Relaxed surfaces of GaNi3Sb (P-6m2)

Miller indices refer to the conventional cell with roughly a = 4.0 Å, c = 5.1 Å. A slab's termination, or an adsorbate's site, needn't be the most stable one. Unless it was free, the lattice is the bulk crystal's, which may come from another functional.

A (0001) slab (2 Ga, 6 Ni and 2 Sb atoms), relaxed in r2SCAN with the first 5 atoms held:
10
Lattice="3.9746 0 0 -1.9873 3.4421 0 0 0 23.1301" pbc="T T F"
Sb 1.987 1.147 5.923
Ni 0 0 7.174
Ni 1.987 1.147 8.422
Ga 0 2.295 8.422
Ni 0 0 9.677
Sb 1.987 1.147 10.958
Ni 0 0 12.233
Ni 1.987 1.147 13.445
Ga 0 2.295 13.963
Ni 0 0 14.556

A (0001) slab (2 Ga, 6 Ni and 2 Sb atoms), relaxed in r2SCAN with the first 5 atoms held:
10
Lattice="3.9746 0 0 -1.9873 3.4421 0 0 0 23.1301" pbc="T T F"
Ni 0 0 6.079
Ga 0 2.295 6.671
Ni 1.987 1.147 7.189
Ni 0 0 8.401
Sb 1.987 1.147 9.677
Ni 0 0 10.947
Ni 1.987 1.147 12.182
Ga 0 2.295 12.383
Ni 0 0 13.461
Sb 1.987 1.147 14.719

A (0001) slab with H added as an adsorbate (6 Ga, 1 H, 18 Ni and 6 Sb atoms), relaxed in r2SCAN with the first 15 atoms held:
31
Lattice="0 6.8842 0 -5.9619 3.4421 0 0 0 23.1301" pbc="T T F"
Sb -1.987 1.147 5.923
Sb -3.975 4.589 5.923
Sb 0 4.589 5.923
Ni 0 0 7.174
Ni -1.987 3.442 7.174
Ni -3.975 6.884 7.174
Ni -1.987 1.147 8.422
Ga -3.975 2.295 8.422
Ga 0 2.295 8.422
Ni -3.975 4.589 8.422
Ni 0 4.589 8.422
Ga -1.987 5.737 8.422
Ni 0 0 9.677
Ni -1.987 3.442 9.677
Ni -3.975 6.884 9.677
Sb -1.999 1.16 10.957
Sb -3.975 4.582 10.988
Sb -5.95 8.044 10.957
Ni -0.022 0.033 12.218
Ni -1.965 3.475 12.218
Ni -3.975 6.884 12.211
Ni -5.92 8.047 13.45
Ni -2.029 8.047 13.45
Ni -3.975 4.532 13.553
Ga -0.023 2.299 13.738
Ga -1.964 5.741 13.738
Ga -3.975 9.129 14.122
Ni -1.942 3.445 14.541
Ni -0.045 6.887 14.541
Ni -3.975 6.775 14.569
H -3.975 5.187 15.031

A (0001) slab with H added as an adsorbate (6 Ga, 1 H, 18 Ni and 6 Sb atoms), relaxed in r2SCAN with the first 15 atoms held:
31
Lattice="0 6.8842 0 -5.9619 3.4421 0 0 0 23.1301" pbc="T T F"
Sb -1.987 1.147 5.923
Sb -3.975 4.589 5.923
Sb 0 4.589 5.923
Ni 0 0 7.174
Ni -1.987 3.442 7.174
Ni -3.975 6.884 7.174
Ni -1.987 1.147 8.422
Ga -3.975 2.295 8.422
Ga 0 2.295 8.422
Ni -3.975 4.589 8.422
Ni 0 4.589 8.422
Ga -1.987 5.737 8.422
Ni 0 0 9.677
Ni -1.987 3.442 9.677
Ni -3.975 6.884 9.677
Sb -3.963 4.583 10.984
Sb -0.002 4.613 10.962
Sb -2.009 8.021 10.962
Ni -0.024 0.035 12.218
Ni -1.972 3.433 12.207
Ni -4.017 6.888 12.218
Ga -0.019 2.306 13.491
Ni -3.882 4.536 13.526
Ni -2.027 7.987 13.467
Ni -5.943 8.088 13.467
Ga -1.917 5.759 14.092
Ga -3.958 9.107 14.092
Ni -1.896 3.389 14.527
Ni -5.876 3.575 14.575
Ni -4.047 6.743 14.575
H -4.554 4.924 14.935

A (0001) slab with H added as an adsorbate (6 Ga, 1 H, 18 Ni and 6 Sb atoms), relaxed in r2SCAN with the first 15 atoms held:
31
Lattice="0 6.8842 0 -5.9619 3.4421 0 0 0 23.1301" pbc="T T F"
Sb -1.987 1.147 5.923
Sb -3.975 4.589 5.923
Sb 0 4.589 5.923
Ni 0 0 7.174
Ni -1.987 3.442 7.174
Ni -3.975 6.884 7.174
Ni -1.987 1.147 8.422
Ga -3.975 2.295 8.422
Ga 0 2.295 8.422
Ni -3.975 4.589 8.422
Ni 0 4.589 8.422
Ga -1.987 5.737 8.422
Ni 0 0 9.677
Ni -1.987 3.442 9.677
Ni -3.975 6.884 9.677
Sb -1.953 1.163 10.964
Sb -4.009 4.605 10.964
Sb 0 4.561 10.967
Ni -2.041 3.498 12.218
Ni 0 6.788 12.204
Ni -3.921 6.94 12.218
Ni -1.911 1.252 13.449
Ni -4.051 4.694 13.449
Ni 0 4.526 13.496
Ga -3.998 2.348 13.75
Ga -1.964 5.79 13.75
Ga 0 2.33 14.472
Ni -2.06 3.519 14.522
Ni -3.902 6.961 14.522
Ni 0 0.039 14.579
H 0 0.893 15.833
